Relaxed point defects in Ta3Ru2P2 (P4/mmm)

Each is one defect in a periodic cell, named by the atoms that it adds and removes. Nearby atoms may have rearranged, and its site needn't be the most stable one. Unless it was free, the lattice is the bulk crystal's, which may come from another functional.

One interstitial He atom (HeP4Ru4Ta6), relaxed in r2SCAN with the lattice free:
15
Lattice="-3.2417 -3.1305 0.2024 -3.2417 3.1305 0.2024 10.4244 0 -12.1428" pbc="T T T"
Ru 6.059 -1.576 -10.629
Ru 6.059 1.576 -10.629
He 4.62 0 -9.188
Ta 6.587 0 -8.397
Ta 3.024 0 -8.102
P 1.644 -1.674 -6.924
P 1.644 1.674 -6.924
P 1.728 -1.577 -4.661
P 1.728 1.577 -4.661
Ta 0.194 0 -3.474
Ta -3.084 0 -3.256
Ru -1.351 -1.566 -1.641
Ru -1.351 1.566 -1.641
Ta -2.869 0 0.056
Ta -6.118 0 0.193
